Relaxed structures from a DFT study of O on Ge's site at the extrinsic stacking fault on (111) in Ge (Fd-3m)

They can include metastable forms, forms that only their symmetry keeps from distorting, and reference structures, such as a clean host or a free molecule. Many lattices were held, and may come from another functional. Learned potentials proposed many of the starting structures, and made any amorphous part.

A periodic cell with the fault and a point defect at one site (167 Ge and 1 O atoms), relaxed in r2SCAN:
168
Lattice="12.0491 -6.9566 0 0 13.9131 0 0 0 22.9983" pbc="T T T"
Ge 10.054 -3.502 0.012
Ge 2.007 3.459 -0.002
Ge 6.013 3.456 0.006
Ge 4.016 -0.024 2.446
Ge 8.044 -0.025 2.441
Ge 12.048 -0.033 2.434
Ge 10.033 3.456 2.446
Ge 4.016 6.923 2.434
Ge 8.021 6.933 2.44
Ge 2.009 10.385 2.42
Ge 6.034 10.411 2.445
Ge 0 13.891 2.449
Ge 10.069 -3.524 2.486
Ge 2.007 3.446 2.466
Ge 6.002 3.435 2.478
Ge 12.043 2.283 3.248
Ge 4.025 9.239 3.246
Ge 2.008 12.701 3.217
Ge 6.032 -1.179 3.253
Ge 10.048 -1.194 3.269
Ge 0.039 2.269 3.35
Ge 3.985 2.273 3.333
Ge 8.028 2.289 3.274
Ge 2.007 5.771 3.265
Ge 6.019 5.764 3.267
Ge 10.033 5.779 3.254
Ge 8.04 9.246 3.275
Ge 6.035 -1.178 5.708
Ge 10.052 -1.208 5.728
Ge 8.031 2.284 5.734
Ge 12.035 2.257 5.703
Ge 6.015 5.749 5.726
Ge 2.005 5.761 5.725
Ge 10.028 5.782 5.709
Ge 4.032 9.212 5.7
Ge 8.039 9.242 5.736
Ge 2.009 12.602 5.656
Ge 0.053 2.239 5.85
Ge 3.978 2.247 5.825
Ge 8.034 -2.346 6.543
Ge 10.033 1.112 6.544
Ge 8.032 4.61 6.543
Ge 12.014 4.572 6.498
Ge 2.009 8.087 6.535
Ge 6.035 8.069 6.542
Ge 4.053 11.524 6.501
Ge 6.024 1.129 6.577
Ge 0.014 4.602 6.583
Ge 4.002 4.604 6.572
Ge 10.045 8.088 6.585
Ge 2.038 0.891 6.679
O 2.2 0.395 8.463
Ge 4.067 -2.343 8.968
Ge 8.038 -2.289 9.021
Ge 5.864 1.211 9.048
Ge 10 1.178 9.018
Ge 3.986 4.666 9.044
Ge 8.028 4.664 9.02
Ge 12.011 4.652 8.964
Ge 6.071 8.126 9.016
Ge 2.008 8.16 9.013
Ge 10.202 -5.732 9.057
Ge 0.013 4.661 9.055
Ge 2.034 -1.108 9.546
Ge 8.104 -4.611 9.845
Ge 6.017 -1.119 9.834
Ge 7.958 2.345 9.841
Ge 0.302 2.352 9.845
Ge 3.738 2.353 9.845
Ge 12.033 2.351 9.831
Ge 10.045 5.847 9.833
Ge 2 5.866 9.847
Ge 4.048 9.284 9.837
Ge 10.041 -1.133 9.856
Ge 6.024 5.812 9.853
Ge 2.008 -1.008 12.11
Ge 8.04 -4.601 12.294
Ge 6.013 -1.127 12.287
Ge 10.038 -1.111 12.304
Ge 0 2.388 12.278
Ge 3.994 2.379 12.288
Ge 8.016 2.356 12.291
Ge 2.006 5.826 12.302
Ge 6.019 5.845 12.302
Ge 10.05 5.832 12.286
Ge 0 9.321 12.282
Ge 4.012 9.318 12.285
Ge 2.006 10.556 13.008
Ge 6.022 -3.444 13.112
Ge 10.034 -3.428 13.121
Ge 8.018 0.037 13.117
Ge 0.006 0.065 13.085
Ge 4.006 0.057 13.091
Ge 6.017 3.527 13.113
Ge 10.035 3.514 13.108
Ge 0.007 7.001 13.12
Ge 4.002 7 13.122
Ge 8.041 6.992 13.116
Ge 1.997 3.516 13.163
Ge 2.006 10.493 15.526
Ge 6.026 -3.457 15.592
Ge 10.04 -3.452 15.6
Ge 0.007 0.023 15.574
Ge 4.006 0.022 15.579
Ge 8.027 0.021 15.598
Ge 2.005 3.508 15.627
Ge 6.018 3.502 15.596
Ge 10.035 3.499 15.589
Ge -0.001 6.987 15.599
Ge 4.013 6.985 15.601
Ge 8.033 6.978 15.597
Ge 8.032 -4.616 16.421
Ge 12.045 -4.62 16.423
Ge 2.006 -1.132 16.416
Ge 6.017 -1.138 16.415
Ge 10.04 -1.134 16.424
Ge 4.015 2.336 16.423
Ge 8.028 2.34 16.418
Ge 2.006 5.826 16.431
Ge 6.022 5.821 16.422
Ge 10.046 5.819 16.411
Ge 0.012 9.313 16.393
Ge 4.001 9.312 16.393
Ge 8.031 -4.631 18.88
Ge 12.042 -4.637 18.881
Ge 2.006 -1.153 18.878
Ge 6.024 -1.154 18.879
Ge 10.042 -1.152 18.883
Ge 4.017 2.319 18.881
Ge 8.029 2.326 18.878
Ge 2.005 5.803 18.886
Ge 6.019 5.804 18.882
Ge 10.037 5.803 18.877
Ge 0.006 9.291 18.861
Ge 4.005 9.29 18.861
Ge 10.036 -5.795 19.704
Ge 4.015 -2.312 19.699
Ge 8.036 -2.315 19.706
Ge 2.006 1.164 19.699
Ge 6.026 1.162 19.703
Ge 10.046 1.171 19.687
Ge -0.001 4.636 19.703
Ge 4.014 4.636 19.702
Ge 8.027 4.642 19.703
Ge 12.047 4.645 19.699
Ge 2.006 8.122 19.691
Ge 6.015 8.126 19.687
Ge 2.007 8.1 22.149
Ge 8.044 -2.335 22.173
Ge 2.006 1.148 22.16
Ge 6.027 1.145 22.164
Ge 10.044 1.153 22.151
Ge 0.001 4.619 22.166
Ge 4.013 4.619 22.165
Ge 8.021 4.623 22.17
Ge 12.046 4.628 22.162
Ge 6.018 8.108 22.151
Ge 10.037 8.102 22.164
Ge 4.018 11.584 22.162
Ge 4.016 -0.01 22.983
Ge 8.041 -0.012 22.979
Ge 10.037 3.467 22.983
Ge 0 6.94 22.973
Ge 4.015 6.939 22.973
Ge 8.024 6.945 22.978
Ge 2.008 10.414 22.965
Ge 6.029 10.423 22.982
Ge -0.001 13.904 22.985

A periodic cell with the fault and a point defect at one site (167 Ge and 1 O atoms), relaxed in r2SCAN:
168
Lattice="12.0491 -6.9566 0 0 13.9131 0 0 0 22.9983" pbc="T T T"
Ge 5.997 3.482 0
Ge 1.992 10.457 0.001
Ge 12.028 -6.944 2.443
Ge 10.002 -3.457 2.43
Ge 8.007 0.016 2.431
Ge 12.032 0.017 2.442
Ge 1.986 3.489 2.443
Ge 10.016 3.484 2.437
Ge 3.998 6.975 2.437
Ge 8.008 6.962 2.441
Ge 5.997 10.448 2.43
Ge 3.99 0.015 2.453
Ge 5.977 3.481 2.473
Ge 1.982 10.474 2.474
Ge 12.012 -4.616 3.228
Ge 10.015 -1.136 3.25
Ge 7.999 9.287 3.249
Ge 1.986 -1.107 3.319
Ge 6.004 -1.148 3.254
Ge 3.96 2.313 3.318
Ge 8.003 2.331 3.26
Ge 12.027 2.338 3.269
Ge 1.993 5.812 3.253
Ge 5.997 5.807 3.269
Ge 10.02 5.802 3.252
Ge 3.991 9.296 3.26
Ge 11.988 -4.604 5.68
Ge 5.999 -1.146 5.713
Ge 10.004 -1.121 5.706
Ge 7.983 2.337 5.718
Ge 12.021 2.343 5.729
Ge 1.989 5.809 5.708
Ge 5.989 5.809 5.729
Ge 10.02 5.805 5.708
Ge 3.975 9.308 5.718
Ge 7.98 9.286 5.705
Ge 1.962 -1.047 5.813
Ge 3.895 2.302 5.812
Ge 3.983 -2.278 6.541
Ge 8.012 -2.307 6.527
Ge 12.009 -2.28 6.501
Ge 5.972 1.168 6.541
Ge 10.004 1.192 6.537
Ge 8.01 4.654 6.534
Ge 1.982 8.127 6.534
Ge 5.978 8.131 6.537
Ge 9.987 8.13 6.5
Ge 3.985 4.633 6.553
Ge 12.037 4.667 6.553
Ge 1.824 1.267 6.796
Ge 10.056 -5.801 8.97
Ge 4.102 -2.344 9.011
Ge 8.081 -2.348 9.006
Ge 6.089 1.098 9.011
Ge 10.094 1.198 9.014
Ge 3.937 4.454 9.028
Ge 0.01 4.627 8.971
Ge 8.05 4.627 9.013
Ge 6.017 8.048 9.014
Ge 2.028 8.106 9.014
Ge 0.118 11.754 9.028
O 2.701 0.757 9.514
Ge 0.137 2.24 9.56
Ge 6.098 -1.203 9.848
Ge 10.075 -1.152 9.827
Ge 8.062 2.313 9.844
Ge 5.979 5.688 9.832
Ge 2.007 5.769 9.826
Ge 10.064 5.811 9.826
Ge 8.042 9.24 9.827
Ge 4.037 9.253 9.844
Ge 0.071 9.367 9.831
Ge 2.255 -1.008 9.913
Ge 4.006 2.026 9.911
Ge 0.082 2.273 12.097
Ge 2.055 -1.158 12.348
Ge 6.053 -1.175 12.303
Ge 10.072 -1.174 12.276
Ge 4.04 2.278 12.346
Ge 8.061 2.305 12.296
Ge 2.026 5.776 12.28
Ge 6.038 5.775 12.284
Ge 10.068 5.794 12.28
Ge 0.026 9.275 12.284
Ge 4.043 9.259 12.296
Ge 8.061 9.257 12.276
Ge 10.108 -3.518 13.024
Ge 6.054 -3.493 13.118
Ge 0.026 0.011 13.089
Ge 8.06 -0.019 13.118
Ge 2.012 3.45 13.089
Ge 6.05 3.463 13.116
Ge 10.065 3.476 13.111
Ge 0.025 6.949 13.101
Ge 4.03 6.937 13.111
Ge 8.051 6.938 13.102
Ge 2.033 10.42 13.117
Ge 4.057 -0.024 13.185
Ge 10.07 -3.496 15.533
Ge 6.039 -3.487 15.597
Ge 0.011 0.006 15.578
Ge 4.038 -0.013 15.646
Ge 8.048 -0.009 15.597
Ge 2.009 3.466 15.577
Ge 6.034 3.467 15.597
Ge 10.053 3.476 15.592
Ge 4.024 6.947 15.592
Ge 8.038 6.947 15.585
Ge 0.011 6.956 15.584
Ge 2.022 10.431 15.598
Ge 8.057 -4.643 16.396
Ge 6.048 -1.172 16.438
Ge 10.058 -1.177 16.395
Ge 0.008 2.315 16.416
Ge 4.021 2.319 16.423
Ge 8.046 2.313 16.418
Ge 2.014 5.789 16.41
Ge 6.033 5.789 16.416
Ge 10.052 5.797 16.41
Ge 0.011 9.272 16.416
Ge 4.028 9.268 16.419
Ge 2.011 12.75 16.423
Ge 8.041 -4.637 18.861
Ge 12.046 -4.637 18.877
Ge 6.027 -1.162 18.89
Ge 10.044 -1.168 18.86
Ge 4.012 2.325 18.88
Ge 8.032 2.317 18.878
Ge 2.006 5.799 18.875
Ge 6.024 5.796 18.875
Ge 10.038 5.797 18.875
Ge 0 9.275 18.875
Ge 4.017 9.276 18.878
Ge 2 12.753 18.88
Ge 10.04 -5.797 19.698
Ge 4.01 -2.316 19.698
Ge 8.036 -2.321 19.693
Ge 2.004 1.161 19.696
Ge 6.02 1.163 19.698
Ge 10.041 1.153 19.686
Ge 0 4.639 19.699
Ge 4.014 4.643 19.7
Ge 8.028 4.636 19.7
Ge 12.043 4.637 19.7
Ge 2.007 8.121 19.701
Ge 6.03 8.119 19.686
Ge 8.018 -2.311 22.15
Ge 10.03 1.161 22.148
Ge 6.017 8.124 22.148
Ge 3.999 -2.309 22.16
Ge 12.037 -2.311 22.16
Ge 1.995 1.167 22.157
Ge 6.008 1.169 22.16
Ge 4.002 4.649 22.16
Ge 8.013 4.638 22.167
Ge 12.032 4.643 22.16
Ge 1.997 8.132 22.167
Ge 10.028 8.121 22.16
Ge 12.037 -6.95 22.979
Ge 6.009 -3.47 22.97
Ge 10.023 -3.468 22.972
Ge 4 0.01 22.985
Ge 8.018 0.009 22.97
Ge 12.038 0.011 22.98
Ge 1.997 3.485 22.98
Ge 10.025 3.479 22.975
Ge 4.008 6.971 22.976
Ge 8.018 6.961 22.979

A periodic cell with the fault and a point defect at one site (167 Ge and 1 O atoms), relaxed in r2SCAN:
168
Lattice="12.0491 -6.9566 0 0 13.9131 0 0 0 22.9983" pbc="T T T"
Ge 4.023 -0.003 2.409
Ge 2.009 3.485 2.409
Ge 12.043 6.953 2.409
Ge 6.031 -3.479 2.456
Ge 10.048 -3.482 2.462
Ge 8.036 -0.005 2.457
Ge 6.019 3.475 2.463
Ge 10.036 3.477 2.456
Ge 0.003 6.962 2.456
Ge 4.014 6.962 2.457
Ge 8.03 6.952 2.456
Ge 2.009 10.443 2.462
Ge 2.009 -1.127 3.237
Ge 0.028 2.303 3.236
Ge 3.99 2.303 3.237
Ge 8.043 -4.643 3.279
Ge 6.023 -1.158 3.267
Ge 10.051 -1.164 3.278
Ge 8.025 2.313 3.278
Ge 2.009 5.795 3.267
Ge 6.016 5.792 3.278
Ge 10.044 5.798 3.266
Ge 0.001 9.286 3.279
Ge 4.018 9.287 3.279
Ge 8.108 -4.656 5.736
Ge 6.044 -1.17 5.726
Ge 10.095 -1.214 5.736
Ge 2.008 -0.881 5.688
O 2.009 1.162 5.691
Ge 0.241 2.18 5.686
Ge 3.777 2.181 5.687
Ge 7.96 2.3 5.736
Ge 5.972 5.743 5.736
Ge 2.009 5.819 5.726
Ge 10.022 5.786 5.725
Ge 0.021 9.349 5.736
Ge 3.997 9.349 5.736
Ge 10.162 -5.831 6.573
Ge 8.054 -2.33 6.562
Ge 3.986 -2.198 6.573
Ge 5.905 1.127 6.573
Ge 10.042 1.159 6.555
Ge 0.09 4.55 6.573
Ge 3.93 4.551 6.573
Ge 8.013 4.626 6.563
Ge 2.009 8.14 6.562
Ge 6.025 8.116 6.555
Ge 0.032 11.715 6.573
Ge 2.008 1.158 8.781
Ge 8.03 -2.318 9.041
Ge 10.042 1.159 9.034
Ge 8.035 4.638 9.042
Ge 2.009 8.113 9.041
Ge 6.025 8.116 9.034
Ge 10.08 -5.79 9.054
Ge 3.989 -2.289 9.054
Ge 5.985 1.167 9.054
Ge 0.013 4.598 9.054
Ge 4.004 4.599 9.054
Ge 0.027 11.624 9.054
Ge 8.044 -4.644 9.841
Ge 10.051 -1.168 9.841
Ge 8.021 2.312 9.842
Ge 6.013 5.789 9.842
Ge 0.001 9.287 9.841
Ge 4.015 9.287 9.841
Ge 6.018 -1.157 9.857
Ge 2.007 -1.07 9.86
Ge 0.078 2.272 9.859
Ge 3.937 2.272 9.859
Ge 2.007 5.789 9.857
Ge 10.046 5.799 9.858
Ge 8.038 -4.639 12.3
Ge 2.01 -1.154 12.311
Ge 6.024 -1.158 12.31
Ge 10.046 -1.162 12.3
Ge 0.006 2.316 12.311
Ge 4.012 2.316 12.31
Ge 8.03 2.317 12.3
Ge 2.009 5.795 12.31
Ge 6.022 5.794 12.3
Ge 10.044 5.798 12.311
Ge 0.002 9.279 12.3
Ge 4.017 9.28 12.3
Ge 6.027 -3.48 13.122
Ge 10.044 -3.481 13.125
Ge 0.003 0.001 13.138
Ge 4.015 0.001 13.138
Ge 8.035 -0.002 13.122
Ge 2.009 3.475 13.138
Ge 6.022 3.476 13.124
Ge 10.039 3.477 13.122
Ge 0.001 6.958 13.122
Ge 4.016 6.959 13.122
Ge 8.031 6.954 13.122
Ge 2.008 10.437 13.125
Ge 10.038 -3.477 15.606
Ge 4.019 -0.002 15.616
Ge 8.034 0 15.604
Ge 2.009 3.479 15.615
Ge 6.029 3.479 15.605
Ge 10.042 3.476 15.604
Ge -0.001 6.956 15.604
Ge 4.018 6.956 15.604
Ge 8.032 6.957 15.604
Ge 12.047 6.954 15.616
Ge 2.009 10.43 15.606
Ge 6.025 10.432 15.604
Ge 8.032 -4.638 16.429
Ge 12.047 -4.636 16.432
Ge 6.03 -1.162 16.431
Ge 10.041 -1.158 16.428
Ge 4.021 2.32 16.431
Ge 8.036 2.318 16.428
Ge 2.01 5.801 16.431
Ge 6.027 5.798 16.428
Ge 10.038 5.794 16.431
Ge 0.001 9.273 16.429
Ge 4.019 9.273 16.428
Ge 2.01 12.75 16.432
Ge 12.046 -4.637 18.888
Ge 6.029 -1.163 18.89
Ge 10.04 -1.158 18.885
Ge 4.02 2.32 18.888
Ge 8.036 2.318 18.886
Ge 2.009 5.802 18.89
Ge 6.027 5.799 18.885
Ge 10.037 5.794 18.891
Ge -0.001 9.272 18.886
Ge 4.018 9.272 18.886
Ge 8.03 9.275 18.886
Ge 2.009 12.749 18.888
Ge 8.038 -2.321 19.711
Ge 12.048 -2.315 19.703
Ge 2.009 1.159 19.697
Ge 6.031 1.159 19.703
Ge 10.042 1.159 19.708
Ge 4.02 4.642 19.703
Ge 8.03 4.635 19.712
Ge 12.048 4.633 19.703
Ge 2.009 8.12 19.712
Ge 6.026 8.115 19.708
Ge 10.037 8.116 19.703
Ge 4.02 11.589 19.703
Ge 8.039 -2.322 22.174
Ge 12.046 -2.312 22.161
Ge 2.008 1.159 22.153
Ge 6.033 1.158 22.161
Ge 10.041 1.159 22.168
Ge 4.02 4.645 22.161
Ge 8.028 4.634 22.175
Ge 12.045 4.63 22.161
Ge 2.009 8.122 22.174
Ge 6.025 8.116 22.168
Ge 10.033 8.115 22.161
Ge 4.022 11.587 22.161
Ge 6.031 -3.481 22.993
Ge 10.05 -3.483 22.994
Ge 4.023 -0.003 22.957
Ge 8.039 -0.003 22.993
Ge 2.009 3.485 22.957
Ge 6.017 3.473 22.994
Ge 10.037 3.475 22.993
Ge 0.001 6.962 22.993
Ge 4.017 6.962 22.993
Ge 8.029 6.953 22.993
Ge 12.044 6.953 22.957
Ge 2.009 10.445 22.994

A periodic cell with the fault and a point defect at one site (167 Ge and 1 O atoms), relaxed in r2SCAN:
168
Lattice="12.0491 -6.9566 0 0 13.9131 0 0 0 22.9983" pbc="T T T"
Ge 10.095 -3.479 0.023
Ge 2.035 10.481 0.023
Ge 6.058 -3.46 2.437
Ge 0.018 0.01 2.433
Ge 8.058 0.006 2.445
Ge 6.066 3.502 2.436
Ge 10.072 3.489 2.43
Ge 0.033 6.976 2.437
Ge 4.034 6.975 2.445
Ge 8.058 6.977 2.43
Ge 10.122 -3.486 2.511
Ge 4.046 0.062 2.457
Ge 2.077 3.472 2.456
Ge 2.042 10.51 2.512
Ge 8.072 -4.621 3.258
Ge 6.039 -1.144 3.256
Ge 10.08 -1.148 3.265
Ge 8.069 2.331 3.251
Ge 4.091 2.362 3.326
Ge 2.029 5.802 3.256
Ge 6.054 5.822 3.251
Ge 10.058 5.807 3.253
Ge 0.034 9.3 3.258
Ge 4.046 9.304 3.266
Ge 2.03 -1.042 3.353
Ge 0.112 2.279 3.351
Ge 8.061 -4.615 5.712
Ge 10.108 -1.209 5.719
Ge 6.052 -1.112 5.713
Ge 8.056 2.308 5.705
Ge 2.063 5.797 5.712
Ge 6.028 5.824 5.705
Ge 10.026 5.788 5.712
Ge 0.034 9.287 5.712
Ge 4.007 9.358 5.72
Ge 3.843 2.221 5.773
Ge 1.916 -0.938 5.879
Ge 0.146 2.129 5.876
Ge 8.052 -2.303 6.536
Ge 10.081 1.14 6.534
Ge 5.996 1.218 6.479
Ge 4.054 4.586 6.479
Ge 8.025 4.633 6.528
Ge 2.032 8.124 6.536
Ge 6.029 8.161 6.534
Ge 3.999 -2.192 6.561
Ge 0.101 4.56 6.56
Ge 12.026 4.651 6.56
Ge 10.043 8.088 6.559
O 1.313 0.753 6.887
Ge 1.859 1.071 8.781
Ge 8.021 -2.328 9.014
Ge 12.047 -2.309 9.024
Ge 10.022 1.146 9.008
Ge 6.015 1.153 8.953
Ge 4.006 4.631 8.953
Ge 8.019 4.629 9.008
Ge 12.005 4.6 9.025
Ge 1.995 8.108 9.014
Ge 6.005 8.104 9.008
Ge 9.988 8.095 9.025
Ge 4.025 11.586 9.024
Ge 3.937 2.272 9.666
Ge 12.003 -4.646 9.78
Ge 10.025 -1.166 9.834
Ge 6.021 -1.148 9.832
Ge 8.008 2.309 9.82
Ge 12.025 2.288 9.843
Ge 2.017 5.787 9.832
Ge 6.004 5.779 9.82
Ge 4.004 9.263 9.834
Ge 7.995 9.269 9.843
Ge 1.979 12.716 9.781
Ge 10.017 5.782 9.852
Ge 3.967 2.29 12.177
Ge 6.025 -1.157 12.283
Ge 10.041 -1.163 12.286
Ge 2.001 -1.143 12.254
Ge 0.012 2.303 12.253
Ge 8.024 2.312 12.274
Ge 12.04 2.312 12.293
Ge 2.011 5.795 12.283
Ge 6.015 5.791 12.274
Ge 10.031 5.79 12.299
Ge 4.014 9.275 12.286
Ge 8.023 9.27 12.293
Ge 6.02 -3.475 13.112
Ge 10.045 -3.489 13.087
Ge 4.01 0.002 13.087
Ge 8.031 -0.003 13.111
Ge 2.008 3.47 13.087
Ge 5.988 3.456 13.051
Ge 10.029 3.471 13.112
Ge 0.002 6.949 13.112
Ge 8.021 6.948 13.113
Ge 4.014 6.955 13.111
Ge 12.044 6.953 13.102
Ge 2.002 10.442 13.087
Ge 6.029 -3.473 15.593
Ge 10.052 -3.482 15.576
Ge 0.008 0.004 15.585
Ge 4.021 0.006 15.578
Ge 8.041 0.001 15.591
Ge 2.016 3.478 15.578
Ge 6.014 3.471 15.551
Ge 10.041 3.478 15.593
Ge 0.007 6.957 15.593
Ge 4.022 6.962 15.591
Ge 8.033 6.956 15.593
Ge 2.012 10.445 15.576
Ge 8.042 -4.634 16.41
Ge 2.018 -1.154 16.409
Ge 6.032 -1.154 16.416
Ge 10.05 -1.162 16.412
Ge 0.01 2.323 16.409
Ge 4.021 2.321 16.411
Ge 8.028 2.323 16.403
Ge 2.017 5.8 16.416
Ge 6.027 5.79 16.403
Ge 10.05 5.801 16.41
Ge 0.009 9.28 16.41
Ge 4.019 9.283 16.411
Ge 8.049 -4.63 18.872
Ge 2.026 -1.151 18.871
Ge 6.044 -1.153 18.883
Ge 10.057 -1.157 18.874
Ge 0.017 2.329 18.872
Ge 4.031 2.326 18.874
Ge 8.04 2.328 18.866
Ge 2.024 5.809 18.884
Ge 6.037 5.798 18.866
Ge 10.06 5.807 18.872
Ge 0.015 9.284 18.872
Ge 4.028 9.287 18.874
Ge 10.06 -5.785 19.693
Ge 4.033 -2.309 19.701
Ge 8.058 -2.316 19.709
Ge 2.024 1.168 19.693
Ge 6.039 1.167 19.701
Ge 10.053 1.168 19.684
Ge 0.018 4.646 19.701
Ge 4.031 4.645 19.701
Ge 8.052 4.648 19.686
Ge 2.024 8.135 19.709
Ge 6.039 8.121 19.684
Ge 0.02 11.603 19.693
Ge 10.061 1.171 22.148
Ge 8.058 4.652 22.145
Ge 6.045 8.127 22.148
Ge 10.067 -5.782 22.157
Ge 4.042 -2.299 22.165
Ge 8.074 -2.318 22.182
Ge 2.033 1.173 22.156
Ge 6.046 1.172 22.165
Ge 0.031 4.65 22.165
Ge 4.038 4.649 22.165
Ge 2.03 8.151 22.182
Ge 0.026 11.608 22.156
Ge 6.052 -3.469 22.976
Ge 0.025 0.014 22.971
Ge 4.036 0.017 22.992
Ge 8.06 0.008 22.981
Ge 2.033 3.487 22.992
Ge 6.056 3.496 22.977
Ge 10.066 3.491 22.968
Ge 0.022 6.975 22.976
Ge 4.038 6.975 22.981
Ge 8.057 6.971 22.968

A periodic cell with the fault and a point defect at one site (167 Ge and 1 O atoms), relaxed in r2SCAN:
168
Lattice="12.0491 -6.9566 0 0 13.9131 0 0 0 22.9983" pbc="T T T"
Ge 0.008 0.025 0.004
Ge 4.005 0.025 0
Ge 2.007 10.495 0.049
Ge 6.024 -3.445 2.44
Ge 10.038 -3.427 2.434
Ge 8.018 0.037 2.437
Ge 2 3.519 2.392
Ge 6.018 3.528 2.44
Ge 10.038 3.513 2.443
Ge 0.005 7.002 2.435
Ge 4.008 7.001 2.432
Ge 8.044 6.991 2.439
Ge 0.009 0.064 2.472
Ge 4.005 0.059 2.467
Ge 2.008 10.556 2.546
Ge 10.038 -1.111 3.249
Ge 2.007 5.83 3.246
Ge 8.043 -4.601 3.255
Ge 6.013 -1.127 3.263
Ge 0.005 2.388 3.271
Ge 3.995 2.382 3.264
Ge 8.018 2.357 3.258
Ge 6.023 5.845 3.25
Ge 10.052 5.831 3.264
Ge 0.002 9.322 3.269
Ge 4.014 9.319 3.266
Ge 2.009 -1.008 3.447
Ge 8.105 -4.611 5.709
Ge 6.016 -1.121 5.721
Ge 10.04 -1.134 5.7
Ge 7.957 2.343 5.713
Ge 12.034 2.35 5.723
Ge 0.299 2.356 5.709
Ge 3.733 2.353 5.712
Ge 6.026 5.811 5.703
Ge 10.047 5.844 5.721
Ge 2.002 5.867 5.706
Ge 4.049 9.285 5.718
Ge 2.032 -1.106 6.014
Ge 10.203 -5.735 6.498
Ge 8.039 -2.29 6.535
Ge 5.863 1.209 6.509
Ge 10 1.178 6.537
Ge 0.016 4.663 6.501
Ge 3.987 4.666 6.511
Ge 8.029 4.663 6.535
Ge 6.072 8.125 6.54
Ge 2.009 8.16 6.543
Ge 4.067 -2.342 6.589
Ge 12.012 4.649 6.593
O 2.186 0.396 7.099
Ge 2.035 0.891 8.884
Ge 8.033 -2.347 9.012
Ge 6.023 1.128 8.98
Ge 10.034 1.112 9.012
Ge 0.013 4.601 8.974
Ge 4.002 4.602 8.984
Ge 8.033 4.608 9.012
Ge 2.01 8.085 9.021
Ge 6.035 8.068 9.013
Ge 10.044 8.087 8.971
Ge 12.014 4.57 9.058
Ge 4.051 11.522 9.055
Ge 0.051 2.239 9.709
Ge 3.978 2.247 9.732
Ge 6.033 -1.18 9.846
Ge 10.051 -1.209 9.827
Ge 8.031 2.284 9.821
Ge 6.016 5.748 9.828
Ge 2.005 5.76 9.83
Ge 10.03 5.78 9.845
Ge 8.037 9.242 9.819
Ge 12.035 2.256 9.853
Ge 4.032 9.211 9.855
Ge 2.009 12.6 9.901
Ge 0.04 2.269 12.205
Ge 3.983 2.273 12.22
Ge 6.03 -1.18 12.296
Ge 10.046 -1.194 12.281
Ge 8.028 2.288 12.277
Ge 12.042 2.282 12.303
Ge 2.008 5.771 12.284
Ge 6.02 5.763 12.283
Ge 10.035 5.777 12.294
Ge 4.025 9.238 12.305
Ge 8.04 9.246 12.276
Ge 2.008 12.698 12.336
Ge 10.069 -3.525 13.067
Ge 4.014 -0.025 13.108
Ge 8.039 -0.028 13.111
Ge 12.047 -0.034 13.118
Ge 2.006 3.448 13.092
Ge 6.001 3.434 13.074
Ge 10.033 3.455 13.11
Ge 4.016 6.922 13.119
Ge 8.025 6.93 13.111
Ge 2.008 10.382 13.136
Ge 6.033 10.411 13.111
Ge 0 13.889 13.106
Ge 10.052 -3.5 15.562
Ge 4.014 -0.01 15.59
Ge 8.034 -0.013 15.59
Ge 12.047 -0.015 15.597
Ge 2.006 3.464 15.581
Ge 6.012 3.457 15.566
Ge 10.036 3.466 15.593
Ge 4.015 6.942 15.598
Ge 8.029 6.944 15.591
Ge 2.007 10.411 15.611
Ge 6.027 10.422 15.594
Ge -0.001 13.904 15.589
Ge 6.023 -1.168 16.414
Ge 10.04 -1.179 16.404
Ge 0.002 2.309 16.414
Ge 4.012 2.309 16.413
Ge 8.025 2.309 16.408
Ge 12.043 2.305 16.425
Ge 2.007 5.788 16.42
Ge 6.025 5.778 16.406
Ge 10.041 5.788 16.415
Ge 4.021 9.262 16.425
Ge 8.041 9.266 16.408
Ge 2.007 12.74 16.413
Ge 8.038 -4.633 18.871
Ge 2.005 -1.156 18.875
Ge 6.018 -1.154 18.877
Ge 10.035 -1.158 18.864
Ge 0 2.326 18.875
Ge 4.011 2.326 18.874
Ge 8.023 2.323 18.871
Ge 12.043 2.325 18.885
Ge 2.006 5.812 18.884
Ge 6.026 5.799 18.866
Ge 10.042 5.802 18.878
Ge 4.018 9.282 18.885
Ge 10.045 -5.79 19.701
Ge 4.012 -2.311 19.706
Ge 8.029 -2.312 19.692
Ge 12.044 -2.307 19.688
Ge 2.006 1.164 19.694
Ge 6.016 1.167 19.699
Ge 10.033 1.163 19.69
Ge 4.017 4.649 19.688
Ge 8.032 4.643 19.693
Ge 2.007 8.138 19.717
Ge 6.029 8.12 19.69
Ge 0 11.602 19.707
Ge 12.044 -2.288 22.144
Ge 4.016 4.668 22.144
Ge 10.048 -5.777 22.165
Ge 4.011 -2.292 22.172
Ge 8.029 -2.297 22.153
Ge 2.005 1.182 22.155
Ge 6.012 1.181 22.162
Ge 10.033 1.181 22.152
Ge 8.03 4.658 22.156
Ge 6.028 8.137 22.152
Ge 2.006 8.168 22.189
Ge 0.001 11.622 22.174
Ge 2.006 3.512 22.946
Ge 6.024 -3.456 22.977
Ge 10.043 -3.451 22.972
Ge 8.026 0.023 22.976
Ge 12.046 0.031 22.975
Ge 6.017 3.504 22.975
Ge 10.037 3.5 22.979
Ge 4.016 6.987 22.973
Ge 8.035 6.979 22.977
